Relaxed point defects in La3ScO6 (R-3)

Each is one defect in a periodic cell, named by the atoms that it adds and removes. Nearby atoms may have rearranged, and its site needn't be the most stable one. Unless it was free, the lattice is the bulk crystal's, which may come from another functional.

One interstitial H atom (HLa18O36Sc6, charge +1), loosely relaxed in r2SCAN:
61
Lattice="5.0038 -8.6668 0 -5.0038 -8.6668 0 0 0 -11.4247" pbc="T T T"
Sc -4.977 -8.654 -11.422
O -1.163 -12.941 -10.663
O 1.893 -11.777 -10.572
O -0.705 -9.743 -10.575
O 3.334 -8.387 -10.109
O -3.919 -7.286 -10.147
O 0.648 -1.53 -10.107
La 1.528 -3.756 -9.957
La 0.933 -8.046 -9.946
La -2.427 -5.386 -9.937
Sc 0.01 -11.474 -9.52
La -0.912 -14.89 -9.334
La 3.47 -10.573 -9.07
La -2.535 -8.97 -9.05
O -1.028 -7.08 -8.89
O 1.707 -5.958 -8.926
O -0.619 -4.149 -8.882
O 0.68 -13.307 -8.461
O -1.873 -11.249 -8.442
O 1.175 -10.02 -8.417
Sc 0.026 -5.742 -7.613
H 3.767 -7.851 -7.244
O -0.779 -15.707 -6.946
O 3.848 -10.023 -6.776
O -3.109 -8.927 -6.729
O 0.661 -7.323 -6.297
O -1.695 -5.511 -6.318
O 1.041 -4.419 -6.271
La 0.939 -13.834 -6.183
La -2.434 -11.205 -6.156
La 1.536 -9.579 -6.111
Sc -4.916 -8.744 -5.557
La -1.526 -7.702 -5.266
La -0.93 -3.466 -5.26
O 1.682 -11.813 -5.152
La 2.423 -6.085 -5.202
O -1.025 -12.921 -5.137
O -0.633 -9.964 -5.116
O 3.147 -8.343 -4.599
O -3.865 -7.128 -4.647
O 0.717 -1.76 -4.604
Sc 0.009 -11.536 -3.808
O -1.188 -7.248 -2.968
O 1.85 -6.016 -2.968
O -0.725 -3.995 -2.981
O 0.64 -13.098 -2.512
O -1.687 -11.29 -2.547
O 1.054 -10.193 -2.533
La 2.534 -8.291 -2.299
La -3.474 -6.673 -2.321
La 0.919 -2.303 -2.309
Sc -0.023 -5.756 -1.883
La -1.55 -13.464 -1.513
La 2.458 -11.875 -1.452
La -0.924 -9.225 -1.459
O 3.959 -9.976 -1.283
O -3.321 -8.882 -1.311
O -0.649 -15.7 -1.235
O 0.698 -7.511 -0.818
O -1.886 -5.478 -0.815
O 1.156 -4.252 -0.82

One interstitial H atom (HLa18O36Sc6, charge -1), loosely relaxed in r2SCAN:
61
Lattice="5.0038 -8.6668 0 -5.0038 -8.6668 0 0 0 -11.4247" pbc="T T T"
O -1.15 -13.062 -10.586
O 1.883 -11.8 -10.583
O -0.734 -9.806 -10.582
O 3.275 -8.436 -10.281
O -3.943 -7.287 -10.277
O 0.667 -1.614 -10.276
La 0.892 -8.107 -9.953
La -2.47 -5.391 -9.947
La 1.569 -3.842 -9.942
Sc -0.003 -11.557 -9.516
La 3.56 -10.529 -9.054
La -2.665 -8.989 -9.055
La -0.884 -15.15 -9.047
O -1.085 -7.111 -8.914
O 1.7 -6.056 -8.911
O -0.614 -4.175 -8.916
O 0.702 -13.344 -8.437
O -1.896 -11.269 -8.435
O 1.202 -10.052 -8.437
H 5.001 -8.667 -8.172
Sc -0.001 -5.78 -7.624
O -0.757 -15.462 -6.705
O 3.76 -10.262 -6.708
O -3.002 -8.949 -6.708
O 0.633 -7.357 -6.329
O -1.684 -5.533 -6.335
O 1.051 -4.444 -6.33
La 0.925 -13.834 -6.121
La -2.443 -11.221 -6.118
La 1.51 -9.615 -6.115
Sc 0 0.001 -5.989
La -1.523 -7.718 -5.261
La 2.447 -6.127 -5.26
La -0.915 -3.487 -5.253
O -1.048 -12.888 -5.047
O 1.682 -11.8 -5.041
O -0.631 -9.984 -5.048
O 3.067 -8.398 -4.673
O -3.8 -7.123 -4.672
O 0.735 -1.808 -4.673
Sc 0.001 -11.557 -3.762
O -1.16 -7.268 -2.963
O 1.869 -6.039 -2.964
O -0.709 -4.033 -2.961
O 0.647 -13.126 -2.465
O -1.685 -11.331 -2.471
O 1.035 -10.215 -2.464
La 2.516 -8.318 -2.371
La -3.457 -6.695 -2.366
La 0.932 -2.327 -2.374
Sc 0.002 -5.778 -1.877
O -0.639 -15.768 -1.397
La -1.529 -13.527 -1.443
La 2.476 -11.896 -1.443
O 3.963 -10.004 -1.398
La -0.939 -9.248 -1.437
O -3.323 -8.902 -1.392
O 0.689 -7.54 -0.818
O -1.87 -5.496 -0.816
O 1.183 -4.302 -0.812
Sc 5.002 -8.668 -0.093

One interstitial H atom (HLa18O36Sc6, charge -3, atomic moments summing to 1 μB), loosely relaxed in r2SCAN:
61
Lattice="5.0038 -8.6668 0 -5.0038 -8.6668 0 0 0 -11.4247" pbc="T T T"
O -1.182 -13.055 -10.623
O 1.854 -11.797 -10.591
O -0.751 -9.756 -10.587
O 3.275 -8.459 -10.455
O -3.954 -7.288 -10.433
O 0.647 -1.591 -10.303
La 0.927 -8.107 -9.875
La -2.538 -5.386 -9.854
La 1.555 -3.818 -9.938
Sc -0.051 -11.544 -9.516
La -0.892 -15.224 -9.013
La 3.525 -10.464 -9.048
La -2.704 -8.907 -9.025
O -1.046 -7.09 -8.908
O 1.677 -5.987 -8.924
O -0.641 -4.146 -8.894
O -1.95 -11.238 -8.462
O 0.588 -13.231 -8.42
O 1.113 -10.143 -8.417
H -0.013 -17.306 -8.156
Sc 0.005 -5.75 -7.622
O 3.831 -10.325 -6.69
O -3.008 -9.045 -6.668
O -0.786 -15.378 -6.645
O 0.603 -7.334 -6.307
O -1.65 -5.515 -6.306
O 1.069 -4.449 -6.329
La 0.944 -13.831 -6.18
La 1.547 -9.591 -6.172
La -2.424 -11.243 -6.126
Sc -0.024 -17.27 -6.039
La -1.544 -7.74 -5.292
La 2.444 -6.129 -5.249
La -0.912 -3.489 -5.233
O -1.038 -12.89 -5
O 1.703 -11.785 -5.029
O -0.604 -9.982 -5.042
O 3.083 -8.402 -4.677
O -3.789 -7.127 -4.678
O 0.804 -1.929 -4.616
Sc 0.034 -11.554 -3.765
O -1.141 -7.267 -2.978
O 1.858 -6.048 -2.95
O -0.709 -4.073 -2.931
O 0.677 -13.124 -2.441
O -1.64 -11.349 -2.431
O 1.047 -10.226 -2.426
La 2.517 -8.331 -2.362
La -3.435 -6.695 -2.369
La 0.969 -2.361 -2.36
Sc -0.001 -5.797 -1.842
O -0.626 -15.779 -1.498
O 3.978 -10.034 -1.48
O -3.304 -8.918 -1.464
La -1.513 -13.551 -1.443
La 2.498 -11.917 -1.408
La -0.934 -9.244 -1.42
O 0.697 -7.546 -0.795
O -1.858 -5.518 -0.768
O 1.191 -4.32 -0.805
Sc -4.995 -8.678 -0.137

One interstitial H atom (HLa18O36Sc6, charge -2, atomic moments summing to 0.5 μB), loosely relaxed in r2SCAN:
61
Lattice="5.0038 -8.6668 0 -5.0038 -8.6668 0 0 0 -11.4247" pbc="T T T"
Sc 0.004 -17.323 -11.299
O -1.174 -13.02 -10.615
O 1.873 -11.821 -10.626
O -0.675 -9.784 -10.585
O 3.333 -8.413 -9.972
La 0.957 -8.076 -9.962
O -3.955 -7.306 -9.994
La -2.482 -5.413 -9.989
La 1.534 -3.787 -9.967
O 0.653 -1.551 -9.961
Sc 0.015 -11.547 -9.546
La -0.941 -14.982 -9.04
La 3.461 -10.629 -9.048
La -2.5 -9 -9.046
O -1.03 -7.092 -8.971
O 1.672 -5.976 -8.951
O -0.654 -4.194 -8.961
O 0.72 -13.277 -8.451
O -1.846 -11.295 -8.468
O 1.171 -10.067 -8.427
Sc -0.016 -5.755 -7.647
O -0.765 -15.442 -6.765
O -3.009 -8.927 -6.764
O 3.825 -10.175 -6.713
O 0.611 -7.345 -6.374
O -1.686 -5.532 -6.358
O 1.036 -4.422 -6.387
La -2.432 -11.205 -6.174
La 0.923 -13.858 -6.147
La 1.542 -9.603 -6.12
Sc -0.031 -0.058 -5.376
La -1.52 -7.726 -5.291
La 2.422 -6.085 -5.289
La -0.93 -3.474 -5.235
O -1.06 -12.888 -5.077
O 1.646 -11.814 -5.094
O -0.619 -9.975 -5.079
O 2.993 -8.287 -4.738
O -3.774 -7.093 -4.685
O 0.865 -1.873 -4.714
Sc -0.022 -11.567 -3.787
H -0.018 -0.046 -3.25
O -1.207 -7.325 -2.963
O 1.903 -6.107 -2.96
O -0.628 -4.132 -3.001
O 0.607 -13.179 -2.506
O -1.723 -11.311 -2.497
O 1.036 -10.248 -2.478
La 2.695 -8.43 -2.39
La 0.829 -2.19 -2.364
La -3.547 -6.807 -2.345
Sc 0.02 -5.826 -1.896
La -1.589 -13.52 -1.478
La 2.502 -11.947 -1.537
La -0.905 -9.259 -1.457
O -0.658 -15.742 -1.14
O -3.286 -8.903 -1.115
O 3.951 -10.061 -0.989
O 0.737 -7.577 -0.808
O -1.892 -5.549 -0.834
O 1.143 -4.309 -0.797

One interstitial H atom (HLa18O36Sc6, atomic moments summing to 0.5 μB), relaxed in r2SCAN:
61
Lattice="5.0038 -8.6668 0 -5.0038 -8.6668 0 0 0 -11.4247" pbc="T T T"
O -1.184 -13.004 -10.642
O 1.889 -11.774 -10.573
O -0.705 -9.758 -10.577
O 3.292 -8.407 -10.356
O -3.946 -7.297 -10.146
O 0.628 -1.513 -10.113
La 1.505 -3.759 -9.962
La 0.946 -8.069 -9.883
La -2.455 -5.365 -9.921
Sc 0 -11.518 -9.514
La -0.958 -14.977 -9.289
La -2.533 -8.977 -9.076
La 3.469 -10.505 -9.036
O 1.657 -5.922 -8.951
O -1.048 -7.075 -8.88
O -0.651 -4.124 -8.877
O 0.652 -13.335 -8.465
O -1.898 -11.26 -8.453
O 1.125 -10.118 -8.397
Sc 0.006 -5.726 -7.606
H 3.555 -7.601 -7.24
O -0.715 -15.633 -6.853
O -3.126 -8.935 -6.769
O 3.895 -10.215 -6.692
O 0.615 -7.284 -6.257
O -1.713 -5.516 -6.327
O 1.053 -4.422 -6.273
La 0.931 -13.83 -6.174
La -2.436 -11.201 -6.163
La 1.572 -9.546 -6.148
Sc -4.937 -8.755 -5.595
La -1.528 -7.723 -5.275
La -0.937 -3.479 -5.252
La 2.419 -6.094 -5.197
O -1.036 -12.905 -5.106
O 1.681 -11.804 -5.132
O -0.629 -9.964 -5.119
O 3.158 -8.355 -4.602
O -3.844 -7.146 -4.648
O 0.759 -1.752 -4.601
Sc 0.031 -11.519 -3.814
O -1.155 -7.237 -2.977
O 1.871 -6.014 -2.952
O -0.703 -4.003 -2.953
O 0.669 -13.088 -2.505
O -1.652 -11.291 -2.518
O 1.071 -10.184 -2.509
La 2.548 -8.282 -2.276
La -3.441 -6.662 -2.34
La 0.957 -2.304 -2.325
Sc -0.005 -5.753 -1.862
La -1.52 -13.47 -1.499
La -0.907 -9.212 -1.452
La 2.487 -11.872 -1.442
O 4.002 -9.987 -1.363
O -0.596 -15.7 -1.319
O -3.285 -8.877 -1.329
O 0.701 -7.504 -0.79
O -1.869 -5.477 -0.793
O 1.18 -4.252 -0.821
Sc -4.969 -8.654 -0.042
